Relaxed structures from a DFT study of these cases:
- C on O's site with added F near the interface of amorphous SiO2 on amorphous InGaZnO4 (model 2)
- C on O's site near the interface of amorphous SiO2 on amorphous InGaZnO4 (model 2)

They can include metastable forms and reference structures, such as a clean host or a free molecule. Learned potentials proposed many of the starting structures, and made any amorphous part.

A periodic cell (CGa20In20O149Si35Zn20, charge +2, net moment 2 μB), relaxed in r2SCAN:
245
Lattice="11 0 0 0 11 0 0 0 26.7144" pbc="T T T"
O 3.525 9.154 0.069
O 6.996 1.525 0.222
Zn 9.028 1.297 0.271
O 7.236 4.02 0.377
Zn 10.663 3.791 0.658
O 6.742 6.939 0.721
O 6.794 9.53 0.833
Zn 5.858 0.184 0.889
Zn 2.652 7.643 1.05
Ga 2.523 10.552 1.046
O 9.725 10.662 1.003
O 9.68 7.952 1.202
Zn 2.418 2.525 1.65
O 4.183 0.169 1.733
O 3.877 6.382 1.664
O 9.302 5.189 1.763
O 1.511 9.138 1.788
O 1.097 4.039 2.006
O 1.586 0.858 2.139
O 9.581 2.518 2.056
In 8.49 9.365 2.228
Zn 10.499 6.655 2.293
In 7.843 3.711 2.397
Zn 10.536 0.731 2.493
In 5.67 6.836 2.519
O 3.738 3.389 2.674
In 2.809 5.188 3.002
O 1.302 6.795 3.156
O 6.662 2.363 3.449
O 7.259 7.998 3.407
Ga 4.526 10.481 3.428
O 6.917 5.288 3.554
Ga 1.748 8.612 3.588
O 8.932 10.919 3.608
In 10.935 3.469 3.655
O 3.646 8.879 3.714
O 6.317 10.564 3.71
Zn 4.787 2.545 3.993
Zn 1.885 0.75 4.123
O 9.847 7.237 4.164
O 4.538 6.367 4.342
Ga 8.193 6.541 4.292
Ga 7.412 0.973 4.401
O 0.228 1.61 4.39
O 3.765 0.792 4.523
O 0.973 9.972 4.587
O 1.724 4.538 4.826
O 9.819 4.631 4.962
Zn 6.858 9.115 5.021
In 0.436 6.212 5.134
Ga 5.782 5.221 5.228
Zn 10.029 0.189 5.268
Ga 3.903 7.798 5.431
O 4.515 3.836 5.517
O 1.988 7.795 5.591
O 8.663 1.596 5.675
O 7.068 6.751 5.804
O 5.138 9.159 6.032
O 6.156 1.141 6.19
O 8.232 9.879 6.176
Ga 2.8 3.918 6.253
O 7.034 4.308 6.349
Ga 1.19 9.498 6.415
In 4.326 0.253 6.529
In 9.072 3.407 6.627
O 2.611 2.137 6.8
O 0.103 0.011 6.927
O 4.409 6.751 6.997
O 10.669 7.052 6.954
Zn 6.056 2.843 7.2
O 2.745 10.067 7.233
Zn 7.773 0.557 7.335
Ga 7.503 5.842 7.444
Ga 0.943 1.535 7.508
C 10.712 8.205 7.466
O 10.916 3.046 7.606
O 2.095 5.056 7.61
Zn 5.776 8.08 7.578
Ga 8.782 8.966 7.648
O 9.184 5.164 7.909
O 7.87 2.322 8.245
O 7.629 7.647 8.237
Ga 3.212 6.354 8.314
O 4.8 3.589 8.396
Zn 0.271 4.756 8.445
O 4.585 0.594 8.691
Zn 3.39 2.304 8.787
O 8.217 10.175 8.94
O 2.306 7.831 9.082
O 1.696 1.317 9.213
O 6.931 5.302 9.16
In 3.486 9.739 9.165
O 5.192 8.592 9.32
Ga 0.495 7.774 9.411
O 10.747 6.149 9.718
Ga 8.768 5.616 9.797
Ga 5.411 4.511 9.889
O 4.046 5.836 9.883
Ga 8.483 2.458 9.961
O 9.934 1.338 10.168
Zn 9.596 10.474 10.288
In 6.969 8.686 10.412
Ga 0.625 1.894 10.581
O 0.076 9.13 10.598
In 5.131 1.062 10.687
O 4.027 2.841 10.731
O 9.123 4.034 10.698
O 1.09 3.647 10.953
O 7.161 1.834 11.142
O 8.232 6.935 11.07
O 3.406 10.593 11.081
Ga 4.009 6.865 11.402
O 5.961 10.356 11.518
Ga 2.788 3.78 11.697
O 5.917 4.654 11.702
O 8.542 9.585 11.72
In 1.57 10.006 11.85
Zn 10.575 4.547 11.956
O 5.562 7.692 12.036
O 0.882 0.966 12.154
O 2.87 8.149 12.154
O 3.079 5.534 12.363
In 9.734 7.948 12.36
Zn 6.897 3.241 12.602
O 10.936 6.302 12.567
In 7.45 0.167 12.721
In 6.945 6.176 12.754
In 4.444 9.507 12.878
Zn 1.588 6.918 13.193
O 2.748 3.187 13.431
O 0.465 8.877 13.429
O 6.123 1.794 13.6
O 8.09 4.515 13.56
O 10.431 3.406 13.672
O 9.049 0.631 13.849
O 2.55 10.33 13.839
In 0.998 2.024 13.924
O 8.343 7.338 13.878
In 3.573 4.88 14.335
O 5.735 10.409 14.258
O 5.401 6.019 14.372
Si 9.215 3.962 14.622
Si 1.249 9.737 14.595
Si 5.627 0.919 14.885
O 0.243 10.955 15.02
O 2.256 6.386 15.073
Si 9.588 10.878 15.147
O 9.033 9.374 15.224
O 4.136 1.327 15.347
Si 8.27 7.97 15.373
O 8.414 2.865 15.488
O 4.14 8.071 15.518
Si 5.411 7.053 15.649
O 9.845 4.973 15.737
O 6.69 8 15.731
O 1.674 2.416 15.765
O 1.585 8.825 15.864
O 6.629 1.088 16.148
Si 2.654 7.632 16.067
Si 3.184 2.292 16.213
O 3.963 3.828 16.185
O 9.214 0.605 16.53
Si 8.057 1.731 16.57
O 8.964 7.201 16.586
O 5.199 6.068 16.916
Si 9.418 5.745 17.107
Si 4.718 4.624 17.459
O 2.751 7.388 17.638
O 3.177 1.864 17.745
O 5.944 3.734 17.937
O 8.206 4.982 17.851
O 8.071 2.329 18.061
O 10.571 5.994 18.2
O 0.736 0.715 18.38
Si 7.452 3.735 18.545
O 3.639 4.791 18.616
Si 1.986 1.701 18.821
O 1.377 3.134 19.248
Si 2.622 7.846 19.193
O 9.805 9.718 19.216
O 3.04 9.384 19.445
Si 10.831 10.964 19.517
O 1.119 7.524 19.647
Si 10.887 6.492 19.72
O 2.821 1.006 20.023
O 7.475 3.813 20.147
Si 3.822 5.365 20.134
O 3.595 6.951 20.099
O 9.948 1.079 20.316
O 9.71 7.371 20.427
Si 2.518 10.5 20.514
O 0.236 5.143 20.565
O 5.332 5.191 20.581
Si 9.268 8.928 20.577
O 0.924 10.345 20.551
Si 1.303 3.922 20.664
O 7.672 8.982 20.921
O 2.75 4.569 21.033
Si 6.554 4.466 21.314
Si 9.367 0.553 21.743
O 7.743 0.507 21.798
O 0.987 2.782 21.764
O 9.781 9.937 21.81
O 3.095 10.371 21.992
O 7.371 5.577 22.116
Si 7.191 9.992 22.127
O 5.913 3.325 22.248
O 5.596 9.894 22.184
O 9.98 1.497 22.902
Si 4.37 10.627 22.922
O 4.796 1.155 23.186
Si 0.405 2.235 23.153
O 9.639 5.024 23.259
O 8.882 7.446 23.311
Si 8.289 5.928 23.391
Si 5.276 2.642 23.538
O 7.736 9.715 23.644
O 1.272 1.204 24.072
O 3.935 3.386 24.13
O 0.984 6.027 24.14
O 0.441 3.486 24.165
Si 8.835 8.72 24.303
Si 10.796 4.935 24.357
O 3.972 10.005 24.353
O 6.419 2.709 24.705
O 3.198 7.429 24.745
O 7.539 5.645 24.767
O 10.228 9.323 24.786
Si 2.043 6.421 25.291
Si 4.014 8.719 25.303
O 5.568 8.301 25.436
Si 1.121 1.36 25.686
Si 3.445 3.567 25.655
O 8.15 8.17 25.713
O 2.748 5.017 25.852
O 10.257 5.018 25.895
O 2.365 2.403 26.222
O 10.75 1.996 26.3
Si 6.341 2.925 26.305
O 1.416 10.878 26.296
O 1.263 7.204 26.49
Si 6.747 8.275 26.502
O 4.748 3.227 26.604
In 8.411 5.84 26.611
In 10.942 9.123 26.691

A periodic cell (CGa20In20O149Si35Zn20), relaxed in r2SCAN:
245
Lattice="11 0 0 0 11 0 0 0 26.7144" pbc="T T T"
In 10.968 9.106 0.012
O 3.545 9.151 0.089
O 7.013 1.484 0.199
Zn 9.046 1.267 0.312
O 7.257 3.985 0.43
Zn 10.635 3.749 0.676
O 6.731 6.921 0.683
Zn 5.901 0.169 0.948
O 6.82 9.508 0.857
O 9.744 10.615 1.015
Zn 2.669 7.654 1.128
Ga 2.543 10.567 1.064
O 9.694 7.891 1.18
O 3.911 6.357 1.639
O 4.202 0.198 1.728
Zn 2.367 2.532 1.699
O 9.308 5.159 1.784
O 1.516 9.165 1.798
O 9.568 2.467 1.989
O 1.064 4.051 2.018
O 1.584 0.851 2.148
Zn 10.542 6.618 2.293
In 8.517 9.29 2.265
Zn 10.531 0.717 2.524
In 7.874 3.653 2.506
In 5.699 6.804 2.523
O 3.71 3.397 2.676
In 2.818 5.208 3.015
O 1.361 6.84 3.102
O 6.63 2.248 3.426
O 7.341 7.862 3.393
Ga 4.551 10.479 3.421
O 6.8 5.199 3.517
Ga 1.802 8.676 3.627
O 3.702 8.871 3.619
O 8.951 10.869 3.607
In 10.888 3.539 3.687
O 6.342 10.463 3.687
Zn 4.774 2.531 3.983
O 9.877 7.099 4.147
Zn 1.853 0.755 4.167
Ga 8.275 6.247 4.312
O 4.51 6.354 4.33
Ga 7.373 0.874 4.426
O 0.191 1.651 4.352
O 3.755 0.776 4.5
O 9.261 4.427 4.646
O 0.958 9.997 4.635
O 1.586 4.566 4.82
Zn 6.901 8.95 5.003
Ga 5.73 5.189 5.227
In 0.574 6.41 5.163
Zn 10.023 0.173 5.272
Ga 3.951 7.791 5.42
O 4.417 3.841 5.458
O 2.102 7.851 5.483
O 8.604 1.516 5.683
O 7.084 6.655 5.752
O 5.142 9.148 5.996
O 6.1 1.081 6.201
Ga 2.728 3.915 6.225
O 8.163 9.808 6.177
O 6.9 4.261 6.406
In 4.249 0.227 6.521
Ga 1.03 9.472 6.536
In 8.938 3.366 6.576
O 2.569 2.128 6.74
O 0.04 0.114 6.948
O 4.431 6.75 7.012
O 10.868 6.796 7.011
O 2.683 10.045 7.237
Zn 7.755 0.431 7.339
Zn 6.029 2.737 7.255
O 10.904 3.215 7.325
Ga 0.858 1.657 7.446
C 10.789 8.191 7.446
Ga 7.404 5.819 7.472
O 2.148 5.021 7.619
Zn 5.774 8.128 7.573
Ga 8.913 8.82 7.554
O 9.059 5.08 7.908
Zn 0.136 5.056 8.13
O 7.846 2.236 8.241
O 7.58 7.619 8.191
Ga 3.214 6.349 8.324
O 4.803 3.536 8.436
O 4.507 0.596 8.678
Zn 3.33 2.339 8.764
O 8.246 10.068 8.89
O 1.609 1.48 9.165
O 6.892 5.289 9.22
O 2.33 7.769 9.21
In 3.435 9.697 9.15
Ga 0.424 7.825 9.274
O 5.177 8.611 9.323
Ga 8.764 5.618 9.789
O 10.672 6.169 9.753
Ga 8.455 2.468 9.948
Ga 5.388 4.481 9.933
O 4.04 5.801 9.896
O 9.903 1.347 10.18
Zn 9.615 10.455 10.202
In 7.006 8.715 10.322
In 5.095 1.064 10.64
Ga 0.586 1.927 10.603
O 0.057 9.112 10.64
O 9.057 4.033 10.736
O 4.013 2.853 10.76
O 7.124 1.858 11.132
O 1.07 3.633 11.097
O 8.201 6.956 11.066
O 3.375 10.598 11.06
Ga 3.958 6.908 11.35
O 5.952 10.38 11.485
Ga 2.791 3.803 11.725
O 8.537 9.619 11.689
O 5.874 4.662 11.766
In 1.548 9.998 11.848
Zn 10.553 4.608 11.912
O 5.518 7.708 12.021
O 0.877 0.968 12.157
O 2.85 8.173 12.181
In 9.74 7.973 12.29
O 3.049 5.573 12.361
Zn 6.913 3.268 12.601
In 7.459 0.193 12.665
In 6.93 6.223 12.725
O 10.884 6.311 12.656
In 4.447 9.529 12.828
Zn 1.563 6.941 13.183
O 2.799 3.22 13.472
O 0.459 8.888 13.463
O 6.176 1.811 13.622
O 8.081 4.564 13.589
O 10.409 3.406 13.679
O 2.555 10.356 13.841
O 9.022 0.627 13.864
In 1.013 2.072 13.895
O 8.32 7.411 13.857
O 5.723 10.418 14.24
In 3.609 4.945 14.31
O 5.42 6.075 14.402
Si 9.208 3.978 14.622
Si 1.257 9.766 14.597
Si 5.651 0.92 14.874
O 0.249 10.983 15.023
O 2.272 6.424 15.082
Si 9.599 10.896 15.152
O 4.169 1.359 15.346
O 9.063 9.391 15.296
Si 8.277 7.996 15.364
O 8.383 2.9 15.502
O 4.154 8.111 15.582
Si 5.427 7.099 15.679
O 1.683 2.418 15.757
O 9.87 4.953 15.762
O 6.706 8.044 15.772
O 1.603 8.872 15.885
Si 2.656 7.665 16.075
O 6.643 1.064 16.158
Si 3.201 2.327 16.182
O 3.972 3.87 16.18
O 9.242 0.648 16.532
Si 8.059 1.742 16.565
O 8.957 7.183 16.565
O 5.222 6.102 16.946
Si 9.436 5.75 17.106
Si 4.734 4.65 17.452
O 2.723 7.389 17.649
O 3.197 1.906 17.723
O 5.962 3.76 17.93
O 8.248 4.987 17.896
O 8.066 2.329 18.067
O 10.594 6.037 18.195
O 0.761 0.735 18.375
Si 7.463 3.74 18.55
O 3.669 4.799 18.629
Si 2.013 1.726 18.799
O 1.397 3.151 19.246
Si 2.634 7.855 19.198
O 9.841 9.732 19.217
O 3.052 9.396 19.439
Si 10.858 10.988 19.513
Si 10.901 6.504 19.723
O 1.145 7.526 19.697
O 2.858 1.027 19.994
Si 3.842 5.382 20.141
O 3.632 6.972 20.091
O 7.465 3.803 20.157
O 9.966 1.098 20.308
O 9.725 7.389 20.427
Si 2.551 10.528 20.501
O 0.229 5.142 20.556
O 5.34 5.202 20.624
Si 9.295 8.948 20.578
O 0.956 10.384 20.553
Si 1.313 3.934 20.663
O 7.699 9.007 20.925
O 2.749 4.606 21.032
Si 6.562 4.455 21.338
Si 9.392 0.573 21.739
O 7.768 0.524 21.793
O 1.012 2.788 21.759
O 9.816 9.959 21.801
O 3.148 10.404 21.968
O 7.398 5.548 22.144
Si 7.227 10.008 22.147
O 5.633 9.891 22.221
O 5.916 3.308 22.261
O 10.006 1.517 22.893
Si 4.395 10.624 22.946
O 4.839 1.143 23.232
Si 0.436 2.246 23.159
O 9.681 5.052 23.272
O 8.868 7.46 23.301
Si 8.315 5.93 23.417
Si 5.303 2.64 23.575
O 7.804 9.752 23.649
O 1.301 1.207 24.063
O 3.954 3.376 24.152
O 0.474 3.499 24.156
O 1.017 6.031 24.179
Si 8.869 8.72 24.32
O 3.94 9.981 24.344
Si 10.825 4.943 24.386
O 6.452 2.737 24.725
O 7.579 5.645 24.795
O 3.24 7.407 24.774
O 10.282 9.278 24.792
Si 2.08 6.413 25.337
Si 4.029 8.718 25.329
O 5.598 8.352 25.422
Si 1.142 1.346 25.687
Si 3.466 3.548 25.686
O 8.164 8.19 25.711
O 2.776 5 25.875
O 10.271 4.999 25.911
O 2.374 2.395 26.225
O 10.758 1.968 26.265
Si 6.371 2.906 26.34
O 1.453 10.868 26.286
O 1.303 7.198 26.526
Si 6.765 8.277 26.505
O 4.771 3.197 26.619
In 8.417 5.811 26.669

A periodic cell (CGa20In20O149Si35Zn20, charge +4), relaxed in r2SCAN:
245
Lattice="11 0 0 0 11 0 0 0 26.7144" pbc="T T T"
O 6.965 1.373 0.044
In 8.424 5.829 0.12
O 3.503 9.072 0.088
O 7.305 3.86 0.455
O 6.635 6.871 0.678
Zn 5.734 0.115 0.762
Zn 10.741 3.483 0.763
O 6.642 9.448 0.826
O 9.592 10.475 0.84
Zn 2.667 7.571 1.112
O 9.63 7.737 1.145
Ga 2.477 10.444 1.105
O 3.814 6.216 1.664
O 4.123 0.13 1.761
Zn 2.468 2.39 1.762
O 1.464 9.046 1.837
O 1.113 3.886 2.13
In 8.386 9.216 2.136
Zn 10.422 0.594 2.226
O 8.996 5.336 2.211
O 1.445 0.782 2.266
O 9.737 2.489 2.3
Zn 10.563 6.618 2.36
In 7.867 3.506 2.469
In 5.606 6.674 2.487
O 3.673 3.259 2.92
In 2.762 5.111 3.087
O 1.281 6.678 3.213
O 7.261 7.794 3.274
O 6.678 2.114 3.433
Ga 4.58 10.35 3.419
O 6.753 5.047 3.53
O 9.031 10.752 3.501
Ga 1.731 8.483 3.636
O 3.659 8.764 3.659
O 6.37 10.312 3.766
In 0.113 3.212 3.866
Ga 8.258 6.267 3.917
Zn 4.856 2.389 4.093
Zn 1.85 0.559 4.197
O 9.822 7.16 4.249
Ga 7.473 0.726 4.352
O 4.469 6.214 4.352
O 3.785 0.625 4.542
O 0.897 9.833 4.638
O 9.838 4.443 4.951
O 1.714 4.545 4.992
O 0.546 1.617 5.141
Zn 6.907 8.761 5.066
Ga 5.815 5.141 5.195
Zn 10.047 10.807 5.255
In 0.278 6.165 5.354
Ga 3.909 7.691 5.391
O 2.031 7.715 5.514
O 8.744 1.347 5.593
O 7.003 6.691 5.601
O 4.654 3.713 5.719
O 5.125 9.042 6.043
O 6.195 1.054 6.194
Ga 2.85 3.788 6.232
O 8.276 9.68 6.181
O 7.18 4.302 6.393
In 4.375 0.087 6.515
In 9.086 3.204 6.479
Ga 1.187 9.227 6.472
O 2.694 2.045 6.86
O 4.271 6.686 7.018
O 0.048 10.655 7.037
O 9.46 6.182 7.104
Ga 0.871 1.371 7.183
Zn 6.145 2.784 7.157
O 0.224 7.533 7.18
Zn 7.814 0.42 7.266
Ga 7.548 6.008 7.253
O 2.748 9.848 7.283
O 10.846 2.919 7.617
Ga 8.658 8.765 7.723
C 10.023 7.254 7.751
Zn 5.389 8.115 7.767
O 2.304 4.683 7.851
O 8.046 2.237 8.149
O 7.208 7.664 8.247
Ga 3.175 6.21 8.372
O 4.582 0.561 8.612
Zn 3.321 2.257 8.743
Zn 0.665 4.167 8.759
O 5.356 3.147 8.871
O 8.129 10.094 8.944
O 7.358 5.171 8.957
O 1.615 1.134 9.054
O 10.283 6.657 9.144
In 3.265 10.044 9.258
O 2.273 7.399 9.509
O 4.798 8.585 9.569
Ga 8.639 2.555 9.85
Ga 5.768 4.657 9.826
O 4.372 5.844 9.751
Ga 8.715 5.823 9.991
O 9.983 1.36 10.18
Ga 0.611 7.445 10.215
Zn 9.571 10.503 10.199
In 5.376 1.471 10.382
In 6.817 8.903 10.414
Ga 0.73 1.839 10.482
O 9.407 4.189 10.467
O 3.652 2.663 10.67
O 1.088 3.751 10.679
O 0.045 9.166 10.684
Ga 4.002 7.218 11.024
O 7.337 2.07 11.106
O 3.271 10.788 11.146
O 8.196 7.101 11.175
O 5.914 10.679 11.345
Ga 2.826 3.987 11.55
O 6.143 4.778 11.618
O 8.459 9.748 11.706
Zn 10.661 4.577 11.944
O 0.14 6.577 11.86
In 1.489 10.141 11.932
O 5.567 7.902 12
O 3.147 5.748 12.144
O 2.869 8.339 12.09
O 0.841 1.125 12.159
In 9.66 8.2 12.445
Zn 7.048 3.395 12.626
In 7.406 0.36 12.662
In 4.401 9.774 12.748
In 6.86 6.376 12.82
Zn 1.698 7.096 13.09
O 2.594 3.478 13.301
O 6.115 2.012 13.528
O 8.165 4.721 13.522
O 0.44 8.87 13.507
O 10.497 3.671 13.656
O 9.017 0.766 13.808
In 1.007 2.161 13.905
O 8.421 7.392 13.931
O 2.47 10.43 13.876
In 3.529 5.059 14.242
O 5.693 10.63 14.15
O 5.355 6.157 14.373
Si 9.243 4.163 14.63
Si 1.196 9.825 14.659
Si 5.594 1.138 14.808
O 0.184 0.058 14.992
O 2.191 6.552 14.969
Si 9.53 0.014 15.117
O 8.994 9.498 15.172
O 4.1 1.557 15.257
O 8.473 3.01 15.436
Si 8.259 8.091 15.408
O 4.084 8.18 15.572
O 1.65 2.614 15.715
Si 5.368 7.19 15.671
O 6.66 8.129 15.652
O 9.829 5.173 15.754
O 1.533 8.94 15.938
O 6.598 1.301 16.066
Si 2.591 7.727 16.079
Si 3.156 2.482 16.189
O 3.916 4.022 16.152
O 9.149 0.727 16.497
Si 8.038 1.895 16.53
O 8.911 7.357 16.661
O 5.204 6.205 16.936
Si 9.394 5.894 17.163
Si 4.702 4.756 17.457
O 2.652 7.38 17.629
O 3.124 2.01 17.701
O 5.937 3.853 17.884
O 8.193 5.111 17.896
O 8.063 2.473 18.021
O 10.577 6.1 18.221
O 0.712 0.815 18.378
Si 7.419 3.851 18.555
O 3.655 4.859 18.647
Si 1.974 1.788 18.82
Si 2.6 7.885 19.189
O 9.812 9.79 19.207
O 1.363 3.19 19.327
O 3.001 9.435 19.382
Si 10.822 0.048 19.523
O 1.131 7.547 19.73
Si 10.876 6.544 19.767
O 2.858 1.056 19.959
O 3.633 7.033 20.067
O 7.403 3.867 20.159
Si 3.813 5.443 20.169
O 9.928 1.141 20.344
O 9.69 7.433 20.433
O 0.932 10.445 20.545
Si 2.528 10.56 20.467
O 0.169 5.18 20.606
Si 9.261 8.991 20.558
Si 1.274 3.992 20.733
O 5.3 5.256 20.684
O 7.665 9.039 20.899
O 2.706 4.69 21.061
Si 6.475 4.422 21.376
O 7.731 0.535 21.84
Si 9.356 0.58 21.761
O 9.785 9.972 21.801
O 0.99 2.88 21.881
O 3.122 10.432 21.937
Si 7.184 10.008 22.135
O 5.765 3.22 22.193
O 5.595 9.866 22.234
O 7.295 5.402 22.33
O 9.986 1.487 22.946
Si 4.346 10.578 22.95
Si 0.409 2.217 23.219
O 4.816 1.065 23.36
O 8.796 7.35 23.369
O 9.549 4.893 23.509
Si 5.233 2.598 23.56
Si 8.221 5.837 23.569
O 7.766 9.709 23.636
O 1.282 1.14 24.102
O 3.879 3.301 24.189
O 0.864 5.912 24.319
Si 8.796 8.661 24.311
O 3.828 9.885 24.315
O 0.395 3.369 24.352
Si 10.714 4.798 24.588
O 6.417 2.812 24.677
O 3.121 7.311 24.801
O 10.223 9.228 24.769
O 7.529 5.659 24.994
Si 3.935 8.629 25.293
Si 2 6.3 25.39
O 5.5 8.241 25.365
Si 1.118 1.245 25.713
Si 3.425 3.464 25.723
O 8.091 8.236 25.747
O 2.713 4.902 25.944
O 10.221 4.832 26.167
O 10.69 1.781 26.348
O 2.336 2.296 26.319
Si 6.361 2.875 26.289
O 1.4 10.774 26.351
Zn 8.903 0.93 26.525
Si 6.651 8.206 26.458
O 4.758 3.119 26.649
O 1.242 7.1 26.598
In 10.931 8.929 26.653

A periodic cell (CGa20In20O149Si35Zn20, charge -1, net moment 1 μB), relaxed in r2SCAN:
245
Lattice="11 0 0 0 11 0 0 0 26.7144" pbc="T T T"
O 6.999 1.432 0.115
In 8.424 5.784 0.11
In 0.002 9.005 0.062
O 3.53 9.023 0.135
Zn 9.034 1.12 0.218
O 7.255 3.939 0.524
Zn 10.723 3.48 0.626
O 6.723 6.908 0.735
O 6.811 9.484 0.895
Zn 5.927 0.186 1.015
O 9.746 10.507 0.988
Ga 2.553 10.496 1.092
Zn 2.683 7.525 1.224
O 9.718 7.755 1.257
Zn 2.357 2.519 1.741
O 3.978 6.191 1.655
O 4.235 0.048 1.765
O 9.523 2.355 1.758
O 1.439 9.155 1.786
O 1.012 4.027 2.02
O 1.624 0.82 2.131
O 9.089 5.28 2.085
Zn 10.717 6.528 2.341
In 8.495 9.195 2.269
Zn 10.572 0.699 2.444
In 7.9 3.396 2.576
In 5.72 6.635 2.581
O 3.593 3.314 2.896
O 1.514 6.805 2.86
In 2.85 5.213 3.176
O 6.615 1.941 3.326
O 7.479 7.605 3.449
Ga 4.576 10.241 3.433
O 6.759 5.03 3.624
Ga 1.687 8.555 3.611
O 3.602 8.702 3.591
O 8.975 10.755 3.568
O 6.382 10.167 3.711
In 0.077 3.619 3.838
Ga 8.493 5.936 3.827
Zn 4.83 2.363 3.995
O 0.172 1.627 4.218
Zn 1.923 0.798 4.262
Ga 7.368 0.623 4.436
O 9.133 4.03 4.397
O 4.459 6.217 4.392
O 10.095 6.664 4.363
O 3.868 0.602 4.459
O 0.989 9.995 4.592
O 1.586 4.617 5.033
Zn 6.852 8.643 5.091
Zn 10.118 0.117 5.154
Ga 5.739 5.105 5.315
O 1.879 7.715 5.415
Ga 3.754 7.665 5.429
O 8.622 1.321 5.643
O 4.569 3.616 5.552
O 5.015 8.992 5.921
Ga 2.779 3.603 6.115
In 0.212 6.442 6.131
O 6.636 6.694 6.111
O 6.147 0.973 6.211
O 8.109 9.587 6.188
O 2.368 1.787 6.266
In 9.001 3.226 6.414
O 7.017 4.191 6.421
Ga 1.108 9.429 6.437
In 4.29 0.072 6.496
O 0.002 10.989 6.895
O 3.986 6.669 7.041
O 9.493 5.306 7.134
O 2.708 9.893 7.232
Zn 7.813 0.345 7.292
Zn 6.128 2.66 7.287
Ga 0.894 1.491 7.405
O 10.877 3.019 7.369
Ga 7.677 5.765 7.36
Zn 5.572 7.764 7.487
C 10.852 8.356 7.482
Ga 8.975 8.787 7.593
O 2.862 4.09 7.872
O 8.027 2.236 8.132
O 1.066 6.02 8.118
Ga 2.946 5.935 8.342
O 8.029 7.392 8.416
O 4.396 0.622 8.585
Zn 10.91 4.532 8.6
O 8.302 10.109 8.832
Zn 3.323 2.492 8.873
O 5.391 3.042 9.022
O 1.632 1.445 9.098
O 7.178 5.162 9.108
O 5.366 8.747 9.056
In 3.496 9.712 9.163
Ga 0.592 7.911 9.251
O 2.522 7.758 9.589
Ga 8.57 2.7 9.809
O 4.122 5.744 9.815
Ga 8.682 6.165 9.827
Ga 5.605 4.629 9.94
Zn 9.774 10.573 10.03
O 9.487 4.367 10.138
O 9.928 1.508 10.196
O 10.332 6.987 10.276
In 7.005 8.931 10.286
O 0.403 9.57 10.253
In 5.243 1.319 10.431
Ga 0.658 2.011 10.531
O 3.678 2.647 10.86
O 1.042 3.813 10.876
O 7.33 2.159 11.108
Ga 3.654 7.102 11.118
O 3.484 10.612 11.056
O 7.873 7.117 11.201
O 6.079 10.619 11.339
O 8.688 9.731 11.563
Ga 2.738 3.928 11.675
O 5.857 4.746 11.778
O 5.292 7.857 11.845
In 1.58 10.164 11.816
Zn 10.602 4.752 11.868
O 0.907 1.147 12.127
O 2.953 5.711 12.242
In 9.668 7.962 12.233
O 2.725 8.3 12.324
In 7.645 0.414 12.428
Zn 6.896 3.394 12.668
In 4.431 9.654 12.73
In 6.676 6.424 12.775
O 10.769 6.323 12.902
Zn 1.442 7.114 13.201
O 0.315 9.052 13.393
O 6.193 1.826 13.493
O 2.625 3.442 13.46
O 8.045 4.747 13.543
O 10.328 3.498 13.605
O 8.162 7.59 13.846
O 2.437 10.533 13.843
O 8.984 0.748 13.865
In 0.945 2.161 13.898
O 5.576 10.471 14.226
In 3.461 5.136 14.255
O 5.277 6.262 14.431
Si 1.145 9.887 14.543
Si 9.16 4.119 14.568
Si 5.608 0.994 14.763
O 0.165 0.101 15.039
O 2.173 6.554 15.106
Si 9.525 0.008 15.159
O 4.16 1.571 15.23
O 8.293 3.049 15.438
Si 8.178 8.126 15.366
O 8.965 9.521 15.355
Si 5.312 7.265 15.736
O 4.044 8.269 15.674
O 1.634 2.507 15.751
O 9.841 5.032 15.752
O 6.62 8.166 15.838
O 1.47 8.978 15.838
O 6.589 1.166 16.062
Si 3.168 2.451 16.127
Si 2.535 7.802 16.09
O 3.88 4.023 16.16
O 9.18 0.808 16.514
Si 7.977 1.878 16.496
O 8.892 7.266 16.521
O 5.117 6.241 16.982
Si 9.399 5.851 17.078
Si 4.651 4.767 17.436
O 3.186 1.976 17.663
O 2.561 7.5 17.665
O 5.909 3.903 17.883
O 8.226 5.097 17.907
O 7.972 2.447 18.01
O 10.566 6.156 18.164
O 0.766 0.784 18.396
Si 7.399 3.857 18.521
O 3.632 4.855 18.662
Si 2.034 1.78 18.77
Si 2.577 7.917 19.225
O 9.893 9.768 19.245
O 1.403 3.188 19.253
Si 10.869 0.056 19.549
O 2.997 9.454 19.474
Si 10.858 6.54 19.717
O 1.123 7.536 19.797
O 2.909 1.089 19.951
O 7.382 3.892 20.132
O 3.638 7.045 20.06
Si 3.798 5.451 20.167
O 9.926 1.134 20.332
O 9.682 7.418 20.428
O 0.134 5.143 20.512
Si 2.571 10.621 20.527
Si 9.299 8.987 20.588
O 0.972 10.53 20.63
Si 1.264 3.98 20.659
O 5.261 5.239 20.739
O 7.706 9.053 20.942
O 2.66 4.721 21.043
Si 6.498 4.443 21.376
Si 9.397 0.589 21.776
O 0.988 2.844 21.774
O 9.83 9.978 21.817
O 7.774 0.538 21.87
O 3.209 10.512 21.976
O 5.872 3.222 22.227
Si 7.249 10.011 22.205
O 7.337 5.459 22.277
O 5.658 9.867 22.299
O 10.038 1.511 22.929
Si 4.418 10.603 23.021
Si 0.467 2.248 23.176
O 4.914 1.087 23.404
O 9.626 4.982 23.404
O 8.814 7.402 23.356
Si 8.269 5.875 23.532
Si 5.327 2.626 23.61
O 7.86 9.736 23.688
O 1.387 1.196 24.012
O 3.965 3.353 24.165
O 0.481 3.468 24.215
O 0.95 5.99 24.265
Si 8.879 8.665 24.374
O 3.894 9.891 24.358
Si 10.787 4.881 24.502
O 6.488 2.841 24.73
O 3.234 7.329 24.783
O 10.322 9.159 24.826
O 7.577 5.641 24.941
Si 2.069 6.361 25.377
O 5.595 8.314 25.439
Si 4.011 8.64 25.366
Si 1.22 1.246 25.645
Si 3.474 3.506 25.702
O 8.163 8.197 25.776
O 2.765 4.943 25.892
O 10.249 4.887 26.049
O 10.797 1.808 26.176
O 2.393 2.345 26.225
O 1.554 10.786 26.24
Si 6.39 2.901 26.357
Si 6.747 8.253 26.543
O 4.78 3.16 26.64
O 1.315 7.139 26.57
